Relaxed crystal structures

YMg2Pd3 (Cmmm), relaxed in r2SCAN:
{"group": "Cmmm", "cell": {"a": 4.607, "b": 13.706, "c": 3.388}, "sites": [["Y", "2a", 0, 0, 0], ["Mg", "4i", 0, 0.3291, 0], ["Pd", "2c", 0.5, 0, 0.5], ["Pd", "4j", 0, 0.1715, 0.5]]}
